Relaxed structures from a DFT study of Ta on Al's site in Al2O3 (R-3c)

They can include metastable forms and reference structures, such as a clean host or a free molecule. Learned potentials proposed many of the starting structures, and made any amorphous part.

A periodic cell (Al75O114Ta, net moment 2 μB), relaxed in r2SCAN:
190
Lattice="4.7594 10.9914 -4.332 7.1392 -9.6175 -4.332 -11.8986 -1.3739 -4.332" pbc="T T T"
O -0.734 -1.487 -11.908
O 1.65 0.113 -11.918
O -0.919 1.376 -11.919
Al -0.002 -0.001 -11.077
Al 0.006 -2.748 -10.586
Al -2.38 1.375 -10.588
Al 2.379 1.374 -10.595
O 3.107 -2.861 -9.752
O -4.023 -1.261 -9.754
O 0.729 -1.262 -9.753
O 5.488 -1.262 -9.752
O -1.457 0 -9.752
O 3.301 0 -9.757
O 0.728 1.262 -9.757
O 5.487 1.263 -9.753
O -1.652 2.861 -9.752
O 3.108 2.859 -9.757
O 0.922 4.121 -9.753
O -1.648 -5.376 -9.742
O -3.836 -4.114 -9.74
O 0.922 -4.123 -9.743
O -1.646 -2.856 -9.748
O -4.026 1.263 -9.746
O -3.836 4.118 -9.744
O -1.653 5.384 -9.743
Al -4.766 -5.483 -8.895
Al 0.002 -5.495 -8.902
Al -2.378 -1.374 -8.908
Al 2.381 -1.375 -8.919
Al 7.138 -1.372 -8.908
Al -4.754 2.746 -8.902
Al -0.002 2.747 -8.919
Al 4.759 2.749 -8.919
Al -2.38 6.867 -8.902
Al -4.758 -8.232 -8.415
Al -2.377 -4.123 -8.421
Al 2.376 -4.122 -8.422
Al -4.751 -0.001 -8.418
Al -0.006 0 -8.43
Al 4.761 -0.005 -8.43
Al 9.518 0.003 -8.421
Al -2.378 4.124 -8.422
Al 2.382 4.126 -8.43
Al -4.77 8.239 -8.415
O -0.924 -9.619 -7.586
O -3.107 -8.356 -7.586
O -5.494 -6.758 -7.57
O -0.729 -6.762 -7.587
O -3.3 -5.491 -7.576
O 1.458 -5.496 -7.58
O -5.49 -4.24 -7.577
O -0.727 -4.236 -7.581
O 4.02 -4.228 -7.579
O -3.095 -2.641 -7.58
O 1.645 -2.639 -7.584
O 6.408 -2.631 -7.583
O -5.625 -1.41 -7.59
O -0.919 -1.373 -7.584
O 3.839 -1.388 -7.604
O 8.594 -1.36 -7.58
O -3.104 -0.113 -7.583
O 1.651 -0.117 -7.605
O 6.408 -0.11 -7.584
O -5.461 1.497 -7.574
O -0.743 1.491 -7.604
O 4.035 1.489 -7.605
O 8.791 1.489 -7.581
O 1.452 2.75 -7.605
O 6.222 2.744 -7.584
O -3.292 2.754 -7.579
O -5.485 4.012 -7.579
O -0.729 4.016 -7.584
O 4.042 4.019 -7.604
O 8.79 4.011 -7.58
O -7.862 5.609 -7.578
O -3.109 5.607 -7.58
O 1.65 5.604 -7.584
O -5.679 6.864 -7.57
O -0.926 6.869 -7.581
O -3.113 8.133 -7.587
Al 2.379 1.374 -6.806
Al -7.141 -6.871 -6.737
Al -2.38 -6.868 -6.745
Al 2.379 -6.868 -6.737
Al -4.74 -2.765 -6.739
Al -0.005 -2.751 -6.739
Al 4.76 -2.746 -6.744
Al 9.523 -2.722 -6.739
Al -7.103 1.409 -6.718
Al -2.379 1.372 -6.744
Al 7.144 1.371 -6.739
Al -4.758 5.495 -6.737
Al 0 5.502 -6.739
Al 4.757 5.496 -6.744
Al -2.379 9.616 -6.744
Al 2.376 -9.613 -6.253
Al -4.763 -5.501 -6.254
Al 0 -5.497 -6.256
Al 4.746 -5.484 -6.255
Al -2.383 -1.379 -6.26
Al 2.377 -1.396 -6.278
Al 7.145 -1.374 -6.26
Al -4.743 2.753 -6.255
Al -0.018 2.761 -6.278
Al 4.779 2.756 -6.278
Al -2.381 6.869 -6.256
Al 2.376 6.875 -6.26
Al 7.135 6.852 -6.255
Al -7.098 -1.373 -6.239
Al -9.54 2.783 -6.239
O 3.168 0.069 -5.496
O 0.855 1.343 -5.496
O 3.115 2.709 -5.496
O 3.109 -8.131 -5.411
O 0.923 -6.87 -5.42
O 5.672 -6.865 -5.413
O -1.652 -5.608 -5.42
O 3.105 -5.607 -5.412
O 7.852 -5.588 -5.377
O -8.79 -4.021 -5.413
O -4.03 -4.016 -5.416
O 0.727 -4.015 -5.414
O 5.483 -4.009 -5.411
O -6.211 -2.755 -5.41
O -1.461 -2.755 -5.422
O 3.299 -2.754 -5.416
O -8.79 -1.482 -5.434
O -4.024 -1.491 -5.408
O 0.726 -1.494 -5.419
O 5.5 -1.498 -5.42
O -6.386 0.115 -5.377
O -1.668 0.107 -5.42
O -8.601 1.373 -5.434
O -3.834 1.377 -5.411
O 5.69 1.375 -5.419
O -6.402 2.642 -5.413
O -1.655 2.642 -5.416
O -4.028 4.236 -5.412
O 0.723 4.24 -5.419
O 5.494 4.233 -5.416
O -1.461 5.5 -5.414
O 3.306 5.512 -5.421
O 0.724 6.764 -5.422
O 5.489 6.753 -5.411
O 3.1 8.352 -5.408
O 0.917 9.62 -5.416
Al 4.757 -8.242 -4.57
Al -2.381 -4.124 -4.576
Al 2.375 -4.125 -4.57
Al -9.519 0 -4.576
Al -4.745 -0.001 -4.563
Al -0.041 -0.031 -4.577
Al 4.806 -0.02 -4.577
Al -2.381 4.127 -4.57
Al 2.373 4.173 -4.577
Al 4.751 8.232 -4.563
Al 2.381 -6.873 -4.09
Al -0.006 -2.755 -4.086
Al 4.756 -2.755 -4.091
Al -4.762 -2.75 -4.089
Al -7.13 1.367 -4.083
Al -2.384 1.38 -4.091
Al -0.004 5.504 -4.086
Al 4.767 5.496 -4.091
Ta 2.379 1.374 -4.016
O -0.926 -4.126 -3.251
O -0.789 -1.294 -3.258
O 4.037 -1.265 -3.253
O -0.734 1.258 -3.253
O 3.836 4.128 -3.253
O 1.653 5.451 -3.258
O 1.651 -5.396 -3.247
O 3.837 -4.126 -3.247
O -3.12 -2.869 -3.248
O 1.647 -2.889 -3.242
O -5.485 -1.266 -3.244
O 1.343 -0.179 -3.19
O -3.307 0.005 -3.245
O -5.485 1.267 -3.238
O 4.243 1.253 -3.19
O -3.112 2.862 -3.247
O 1.553 3.048 -3.19
O -0.946 4.14 -3.242
Al -2.404 -1.383 -2.407
Al 2.392 -1.423 -2.386
Al -0.049 2.762 -2.386
Al -0.02 -0.036 -1.907
O -1.66 -0.113 -1.078
O 0.731 1.483 -1.102
O 0.913 -1.397 -1.045
